Relaxed structures from a DFT study of BuSH adsorbed on β-Si3N4(0001) with 6.0 F and 6.0 NH per nm²

They can include metastable forms and reference structures, such as a clean host or a free molecule. Learned potentials proposed many of the starting structures, and made any amorphous part.

A slab (C4F9H37N60SSi45), relaxed in r2SCAN+rVV10 with the first 60 atoms held:
156
Lattice="13.1581 0 0 -6.5791 11.3953 0 0 0 29" pbc="T T F"
H 10.907 0.976 5
H 6.859 1.361 5
H 1.971 1.461 5
H 4.328 4.775 5
H 0.28 5.159 5
H 8.55 5.26 5
H -2.251 8.573 5
H 6.859 8.957 5
H 1.971 9.058 5
H 4.546 1.866 5.36
H -0.657 2.727 5.36
H 9.268 3.005 5.359
H -2.033 5.664 5.36
H 5.922 6.525 5.36
H 2.689 6.803 5.359
H 4.546 9.463 5.36
H -0.657 10.323 5.36
H -3.89 10.602 5.359
N 8.772 0 6.197
Si 10.487 0.212 6.197
Si 7.731 1.379 6.197
Si 1.52 2.207 6.197
N -0.203 2.392 6.197
N 4.609 2.426 6.197
N 8.752 2.779 6.197
N 2.193 3.798 6.197
Si 3.908 4.011 6.197
Si 1.152 5.177 6.197
Si 8.099 6.006 6.197
N -1.97 6.225 6.197
N 6.376 6.191 6.197
N 2.173 6.577 6.197
N -4.386 7.597 6.197
Si -2.672 7.809 6.197
Si 7.731 8.975 6.197
Si 1.52 9.804 6.197
N -0.203 9.989 6.197
N 4.609 10.023 6.197
N -4.406 10.375 6.197
N 4.386 0 7.649
N 10.985 1.02 7.649
N 1.97 1.372 7.649
N 6.782 1.406 7.649
Si 5.059 1.591 7.649
Si -1.152 2.42 7.649
Si 9.251 3.586 7.649
N -2.193 3.799 7.649
N 4.406 4.818 7.649
N 0.203 5.205 7.649
N 8.549 5.171 7.649
Si -1.52 5.389 7.649
Si 5.427 6.218 7.649
Si 2.672 7.384 7.649
N 4.386 7.597 7.649
N -2.173 8.617 7.649
N 1.97 8.969 7.649
N 6.782 9.003 7.649
Si 5.059 9.188 7.649
Si -1.152 10.017 7.649
Si -3.908 11.183 7.649
N 8.771 0 9.105
Si 10.487 0.201 9.092
Si 7.737 1.386 9.093
Si 1.509 2.21 9.091
N -0.219 2.388 9.102
N 4.622 2.415 9.103
N 8.754 2.794 9.102
N 2.194 3.798 9.106
Si 3.911 3.998 9.094
Si 1.161 5.184 9.092
Si 8.088 6.011 9.092
N -1.957 6.216 9.103
N 6.359 6.185 9.106
N 2.178 6.592 9.105
N -4.386 7.598 9.104
Si -2.669 7.8 9.093
Si 7.739 8.984 9.093
Si 1.508 9.807 9.094
N -0.219 9.983 9.104
N 4.621 10.012 9.105
N -4.404 10.391 9.103
N 10.948 1.027 10.535
N 1.988 1.395 10.535
N 6.793 1.38 10.54
N 4.377 4.816 10.543
N 0.215 5.17 10.537
N 8.571 5.198 10.536
N -2.206 8.623 10.539
N 1.992 8.995 10.539
N 6.795 8.974 10.541
Si 5.075 1.586 10.571
Si -1.168 2.408 10.564
Si 9.245 3.606 10.565
Si -1.501 5.387 10.567
Si 5.416 6.201 10.573
Si 2.664 7.402 10.572
Si 5.078 9.185 10.572
Si -1.162 10.003 10.574
Si -3.913 11.198 10.57
N 4.386 -0.001 10.662
N -2.194 3.801 10.662
N 4.386 7.596 10.675
N -0.152 2.363 11.939
N 8.701 2.747 11.94
N 6.437 6.151 11.948
N -1.969 6.291 11.942
N 2.11 6.54 11.946
N -0.144 9.958 11.949
N 4.611 10.097 11.946
N -4.455 10.34 11.949
Si 10.463 0.23 11.981
Si 7.733 1.36 11.982
Si 1.532 2.216 11.975
N 4.594 2.478 11.952
Si 3.885 4.014 11.985
Si 1.148 5.147 11.982
Si 8.124 6.017 11.981
Si -2.693 7.821 11.981
Si 7.734 8.954 11.984
Si 1.54 9.817 11.984
N 8.77 0.003 12.135
N 2.19 3.793 12.14
N -4.386 7.596 12.134
H 4.514 1.898 12.783
H -0.618 2.592 12.808
H 9.14 3.033 12.806
H -1.936 5.771 12.81
H 5.972 6.398 12.812
H 2.546 6.828 12.813
H 4.627 9.571 12.811
H -0.604 10.234 12.813
H -3.974 10.614 12.801
F 10.926 1.07 13.256
F 1.997 1.39 13.253
F 6.798 1.375 13.272
F 4.345 4.858 13.26
F 0.19 5.128 13.258
F 8.621 5.198 13.257
F -2.232 8.64 13.267
F 6.776 8.931 13.26
F 2.05 8.997 13.253
H 3.546 2.659 14.846
S -1.89 11.254 14.805
H 1.102 3.122 15.225
H -2.881 10.599 15.429
H 5.744 1.772 15.615
H 2.053 0.857 15.726
C 4.813 1.294 15.926
C 3.656 2.279 15.866
C 1.208 2.758 16.25
C 2.321 1.722 16.338
H 3.927 3.143 16.486
H 0.248 2.344 16.561
H 4.961 0.915 16.938
H 1.421 3.624 16.882
H 2.42 1.364 17.369

A slab (C4F9H37N60SSi45), relaxed in r2SCAN+rVV10 with the first 60 atoms held:
156
Lattice="13.1581 0 0 -6.5791 11.3953 0 0 0 29" pbc="T T F"
H 10.907 0.976 5
H 6.859 1.361 5
H 1.971 1.461 5
H 4.328 4.775 5
H 0.28 5.159 5
H 8.55 5.26 5
H -2.251 8.573 5
H 6.859 8.957 5
H 1.971 9.058 5
H 4.546 1.866 5.36
H -0.657 2.727 5.36
H 9.268 3.005 5.359
H -2.033 5.664 5.36
H 5.922 6.525 5.36
H 2.689 6.803 5.359
H 4.546 9.463 5.36
H -0.657 10.323 5.36
H -3.89 10.602 5.359
N 8.772 0 6.197
Si 10.487 0.212 6.197
Si 7.731 1.379 6.197
Si 1.52 2.207 6.197
N -0.203 2.392 6.197
N 4.609 2.426 6.197
N 8.752 2.779 6.197
N 2.193 3.798 6.197
Si 3.908 4.011 6.197
Si 1.152 5.177 6.197
Si 8.099 6.006 6.197
N -1.97 6.225 6.197
N 6.376 6.191 6.197
N 2.173 6.577 6.197
N -4.386 7.597 6.197
Si -2.672 7.809 6.197
Si 7.731 8.975 6.197
Si 1.52 9.804 6.197
N -0.203 9.989 6.197
N 4.609 10.023 6.197
N -4.406 10.375 6.197
N 4.386 0 7.649
N 10.985 1.02 7.649
N 1.97 1.372 7.649
N 6.782 1.406 7.649
Si 5.059 1.591 7.649
Si -1.152 2.42 7.649
Si 9.251 3.586 7.649
N -2.193 3.799 7.649
N 4.406 4.818 7.649
N 0.203 5.205 7.649
N 8.549 5.171 7.649
Si -1.52 5.389 7.649
Si 5.427 6.218 7.649
Si 2.672 7.384 7.649
N 4.386 7.597 7.649
N -2.173 8.617 7.649
N 1.97 8.969 7.649
N 6.782 9.003 7.649
Si 5.059 9.188 7.649
Si -1.152 10.017 7.649
Si -3.908 11.183 7.649
N 8.771 -0.001 9.107
Si 10.488 0.201 9.093
Si 7.738 1.386 9.092
Si 1.511 2.209 9.093
N -0.217 2.384 9.103
N 4.622 2.416 9.103
N 8.757 2.793 9.102
N 2.194 3.798 9.104
Si 3.91 3.999 9.093
Si 1.162 5.184 9.092
Si 8.088 6.011 9.092
N -1.957 6.215 9.102
N 6.36 6.186 9.105
N 2.177 6.594 9.105
N -4.386 7.598 9.104
Si -2.669 7.799 9.092
Si 7.739 8.984 9.094
Si 1.507 9.807 9.093
N -0.22 9.983 9.104
N 4.62 10.011 9.105
N -4.403 10.392 9.105
N 10.949 1.026 10.538
N 1.992 1.397 10.539
N 6.795 1.381 10.537
N 4.373 4.821 10.54
N 0.217 5.171 10.536
N 8.574 5.197 10.534
N -2.202 8.62 10.539
N 1.981 8.995 10.543
N 6.795 8.973 10.54
Si 5.076 1.588 10.57
Si -1.162 2.403 10.568
Si 9.251 3.606 10.562
Si -1.499 5.383 10.564
Si 5.415 6.203 10.572
Si 2.662 7.403 10.573
Si 5.078 9.186 10.573
Si -1.164 10.005 10.571
Si -3.913 11.198 10.573
N 4.386 0.001 10.662
N -2.188 3.797 10.66
N 4.384 7.597 10.675
N -0.143 2.354 11.945
N 4.603 2.487 11.948
N 8.709 2.748 11.937
N 6.438 6.15 11.945
N -1.972 6.283 11.938
N 2.109 6.542 11.947
N 4.606 10.096 11.947
Si 10.461 0.23 11.983
Si 7.734 1.369 11.978
Si 1.543 2.216 11.984
Si 3.886 4.02 11.984
Si 1.149 5.148 11.981
Si 8.125 6.016 11.979
Si -2.691 7.813 11.978
Si 7.733 8.951 11.985
Si 1.531 9.822 11.984
N -0.154 9.976 11.954
N -4.457 10.338 11.951
N 8.766 0.006 12.143
N 2.192 3.797 12.136
N -4.385 7.595 12.133
H 4.6 1.935 12.8
H -0.612 2.587 12.811
H 9.138 3.04 12.805
H -1.943 5.76 12.805
H 5.974 6.395 12.811
H 2.561 6.817 12.81
H 4.638 9.574 12.814
H -0.617 10.346 12.783
H -3.984 10.6 12.81
F 10.925 1.068 13.259
F 2.033 1.405 13.264
F 6.791 1.4 13.258
F 4.346 4.863 13.258
F 0.19 5.129 13.256
F 8.621 5.196 13.255
F -2.213 8.61 13.27
F 6.768 8.922 13.254
F 2.034 8.996 13.255
H 0.691 10.895 14.67
S -2.264 11.109 14.882
H 3.119 10.566 15.213
H -1.027 9.175 15.326
H 4.507 0.892 15.5
C 0.408 10.746 15.714
C -0.993 10.162 15.789
H 1.414 8.863 15.933
H 6.996 0.348 16.168
C 2.851 10.434 16.264
C 1.446 9.857 16.39
H 9.499 0.017 16.745
H 3.596 9.782 16.722
H -1.32 10.052 16.825
H 1.189 9.724 17.447

A slab (C4F9H37N60SSi45), relaxed in r2SCAN+rVV10 with the first 60 atoms held:
156
Lattice="13.1581 0 0 -6.5791 11.3953 0 0 0 29" pbc="T T F"
H 10.907 0.976 5
H 6.859 1.361 5
H 1.971 1.461 5
H 4.328 4.775 5
H 0.28 5.159 5
H 8.55 5.26 5
H -2.251 8.573 5
H 6.859 8.957 5
H 1.971 9.058 5
H 4.546 1.866 5.36
H -0.657 2.727 5.36
H 9.268 3.005 5.359
H -2.033 5.664 5.36
H 5.922 6.525 5.36
H 2.689 6.803 5.359
H 4.546 9.463 5.36
H -0.657 10.323 5.36
H -3.89 10.602 5.359
N 8.772 0 6.197
Si 10.487 0.212 6.197
Si 7.731 1.379 6.197
Si 1.52 2.207 6.197
N -0.203 2.392 6.197
N 4.609 2.426 6.197
N 8.752 2.779 6.197
N 2.193 3.798 6.197
Si 3.908 4.011 6.197
Si 1.152 5.177 6.197
Si 8.099 6.006 6.197
N -1.97 6.225 6.197
N 6.376 6.191 6.197
N 2.173 6.577 6.197
N -4.386 7.597 6.197
Si -2.672 7.809 6.197
Si 7.731 8.975 6.197
Si 1.52 9.804 6.197
N -0.203 9.989 6.197
N 4.609 10.023 6.197
N -4.406 10.375 6.197
N 4.386 0 7.649
N 10.985 1.02 7.649
N 1.97 1.372 7.649
N 6.782 1.406 7.649
Si 5.059 1.591 7.649
Si -1.152 2.42 7.649
Si 9.251 3.586 7.649
N -2.193 3.799 7.649
N 4.406 4.818 7.649
N 0.203 5.205 7.649
N 8.549 5.171 7.649
Si -1.52 5.389 7.649
Si 5.427 6.218 7.649
Si 2.672 7.384 7.649
N 4.386 7.597 7.649
N -2.173 8.617 7.649
N 1.97 8.969 7.649
N 6.782 9.003 7.649
Si 5.059 9.188 7.649
Si -1.152 10.017 7.649
Si -3.908 11.183 7.649
N 8.771 -0.001 9.106
Si 10.488 0.201 9.092
Si 7.738 1.385 9.093
Si 1.51 2.209 9.094
N -0.218 2.386 9.103
N 4.623 2.416 9.104
N 8.755 2.793 9.102
N 2.194 3.797 9.104
Si 3.91 3.999 9.094
Si 1.161 5.183 9.092
Si 8.088 6.011 9.092
N -1.958 6.214 9.103
N 6.359 6.186 9.105
N 2.177 6.593 9.105
N -4.386 7.598 9.105
Si -2.669 7.799 9.091
Si 7.739 8.985 9.093
Si 1.508 9.807 9.094
N -0.219 9.983 9.103
N 4.621 10.012 9.105
N -4.403 10.392 9.103
N 10.95 1.026 10.537
N 1.989 1.395 10.539
N 6.794 1.378 10.54
N 4.371 4.823 10.54
N 0.216 5.17 10.536
N 8.573 5.197 10.535
N -2.202 8.62 10.535
N 1.983 8.994 10.543
N 6.796 8.978 10.541
Si 5.075 1.59 10.574
Si -1.164 2.405 10.567
Si 9.247 3.605 10.565
Si -1.5 5.384 10.566
Si 5.414 6.203 10.572
Si 2.662 7.402 10.573
Si 5.078 9.186 10.573
Si -1.164 10.005 10.569
Si -3.912 11.198 10.57
N 4.386 0.001 10.663
N -2.192 3.798 10.663
N 4.385 7.598 10.675
N -0.147 2.359 11.943
N 8.701 2.747 11.94
N 6.437 6.151 11.946
N -1.97 6.287 11.941
N 2.108 6.541 11.948
N 4.611 10.096 11.947
N -4.446 10.333 11.949
Si 10.464 0.229 11.982
Si 7.736 1.36 11.978
Si 1.539 2.215 11.984
N 4.607 2.492 11.951
Si 3.885 4.021 11.985
Si 1.149 5.146 11.982
Si 8.123 6.015 11.98
Si -2.692 7.817 11.975
Si 7.736 8.951 11.984
Si 1.534 9.82 11.985
N -0.151 9.971 11.951
N 8.771 0.002 12.137
N 2.192 3.794 12.137
N -4.385 7.593 12.134
H 4.586 1.95 12.81
H -0.614 2.594 12.809
H 9.138 3.035 12.807
H -1.958 5.759 12.805
H 5.97 6.384 12.813
H 2.56 6.814 12.811
H 4.633 9.57 12.812
H -0.628 10.296 12.789
H -3.912 10.553 12.784
F 10.925 1.069 13.258
F 2.009 1.394 13.265
F 6.803 1.363 13.27
F 4.342 4.873 13.254
F 0.188 5.128 13.257
F 8.622 5.196 13.255
F -2.227 8.641 13.253
F 6.776 8.928 13.258
F 2.034 9.001 13.26
S 4.475 0.3 14.832
H -0.258 9.302 14.763
H -1.063 6.959 15.086
H -3.153 11.136 15.454
H 6.674 0.241 15.598
H -2.531 8.888 15.737
C -0.493 9.563 15.799
C -0.774 11.054 15.908
C -1.28 7.19 16.132
C -1.617 8.666 16.295
H 0.416 9.357 16.378
H -2.103 6.551 16.456
H -0.396 6.919 16.714
H -1.009 11.34 16.935
H -1.825 8.891 17.348

A slab (C4F9H37N60SSi45), relaxed in r2SCAN+rVV10 with the first 60 atoms held:
156
Lattice="13.1581 0 0 -6.5791 11.3953 0 0 0 29" pbc="T T F"
H 10.907 0.976 5
H 6.859 1.361 5
H 1.971 1.461 5
H 4.328 4.775 5
H 0.28 5.159 5
H 8.55 5.26 5
H -2.251 8.573 5
H 6.859 8.957 5
H 1.971 9.058 5
H 4.546 1.866 5.36
H -0.657 2.727 5.36
H 9.268 3.005 5.359
H -2.033 5.664 5.36
H 5.922 6.525 5.36
H 2.689 6.803 5.359
H 4.546 9.463 5.36
H -0.657 10.323 5.36
H -3.89 10.602 5.359
N 8.772 0 6.197
Si 10.487 0.212 6.197
Si 7.731 1.379 6.197
Si 1.52 2.207 6.197
N -0.203 2.392 6.197
N 4.609 2.426 6.197
N 8.752 2.779 6.197
N 2.193 3.798 6.197
Si 3.908 4.011 6.197
Si 1.152 5.177 6.197
Si 8.099 6.006 6.197
N -1.97 6.225 6.197
N 6.376 6.191 6.197
N 2.173 6.577 6.197
N -4.386 7.597 6.197
Si -2.672 7.809 6.197
Si 7.731 8.975 6.197
Si 1.52 9.804 6.197
N -0.203 9.989 6.197
N 4.609 10.023 6.197
N -4.406 10.375 6.197
N 4.386 0 7.649
N 10.985 1.02 7.649
N 1.97 1.372 7.649
N 6.782 1.406 7.649
Si 5.059 1.591 7.649
Si -1.152 2.42 7.649
Si 9.251 3.586 7.649
N -2.193 3.799 7.649
N 4.406 4.818 7.649
N 0.203 5.205 7.649
N 8.549 5.171 7.649
Si -1.52 5.389 7.649
Si 5.427 6.218 7.649
Si 2.672 7.384 7.649
N 4.386 7.597 7.649
N -2.173 8.617 7.649
N 1.97 8.969 7.649
N 6.782 9.003 7.649
Si 5.059 9.188 7.649
Si -1.152 10.017 7.649
Si -3.908 11.183 7.649
N 8.772 0.001 9.106
Si 10.489 0.203 9.092
Si 7.739 1.388 9.093
Si 1.508 2.211 9.094
N -0.22 2.386 9.105
N 4.622 2.415 9.105
N 8.756 2.795 9.103
N 2.191 3.798 9.104
Si 3.908 3.999 9.092
Si 1.158 5.184 9.094
Si 8.088 6.009 9.092
N -1.958 6.214 9.103
N 6.36 6.184 9.103
N 2.174 6.592 9.103
N -4.385 7.596 9.104
Si -2.668 7.798 9.093
Si 7.74 8.982 9.091
Si 1.509 9.809 9.092
N -0.219 9.986 9.105
N 4.619 10.012 9.102
N -4.402 10.392 9.105
N 10.955 1.023 10.539
N 1.989 1.4 10.54
N 6.798 1.384 10.543
N 4.37 4.822 10.537
N 0.212 5.176 10.538
N 8.566 5.195 10.537
N -2.202 8.619 10.54
N 1.992 8.996 10.537
N 6.792 8.969 10.534
Si 5.079 1.591 10.574
Si -1.162 2.407 10.574
Si 9.245 3.603 10.571
Si -1.505 5.386 10.57
Si 5.412 6.202 10.566
Si 2.663 7.401 10.568
Si 5.076 9.178 10.563
Si -1.163 10.002 10.572
Si -3.915 11.203 10.572
N 4.387 0.002 10.675
N -2.193 3.798 10.663
N 4.383 7.593 10.662
N 4.609 2.5 11.949
N 6.43 6.158 11.941
N -1.985 6.284 11.948
N 2.111 6.544 11.944
N -0.141 9.953 11.947
N 4.606 10.077 11.938
N -4.473 10.344 11.945
Si 10.471 0.213 11.977
Si 7.74 1.358 11.983
Si 1.537 2.221 11.986
N -0.148 2.363 11.952
N 8.712 2.744 11.954
Si 3.881 4.028 11.983
Si 1.145 5.154 11.985
Si 8.115 6.023 11.976
Si -2.696 7.82 11.982
Si 7.725 8.951 11.979
Si 1.545 9.816 11.982
N 8.777 0 12.138
N 2.189 3.801 12.137
N -4.39 7.601 12.129
H 4.599 1.962 12.808
H -0.61 2.657 12.808
H 9.243 2.987 12.789
H -2.05 5.716 12.786
H 5.963 6.393 12.808
H 2.55 6.83 12.81
H 4.643 9.559 12.806
H -0.608 10.195 12.812
H -4.04 10.633 12.814
F 10.951 1.011 13.269
F 6.776 1.328 13.257
F 2.049 1.4 13.254
F 4.345 4.87 13.256
F 0.194 5.146 13.262
F 8.596 5.223 13.263
F -2.236 8.663 13.256
F 6.768 8.93 13.255
F 2.041 8.997 13.259
H 8.014 3.291 14.613
S 10.976 3.499 14.895
H 5.586 2.963 15.094
H 9.716 1.581 15.346
H -2.385 4.693 15.477
C 8.277 3.166 15.665
C 9.673 2.58 15.787
H 7.27 1.287 15.918
H 8.263 4.172 16.098
C 5.822 2.861 16.156
C 7.223 2.295 16.341
H 5.065 2.222 16.613
H 5.735 3.854 16.605
H 9.975 2.488 16.832
H 7.451 2.197 17.408
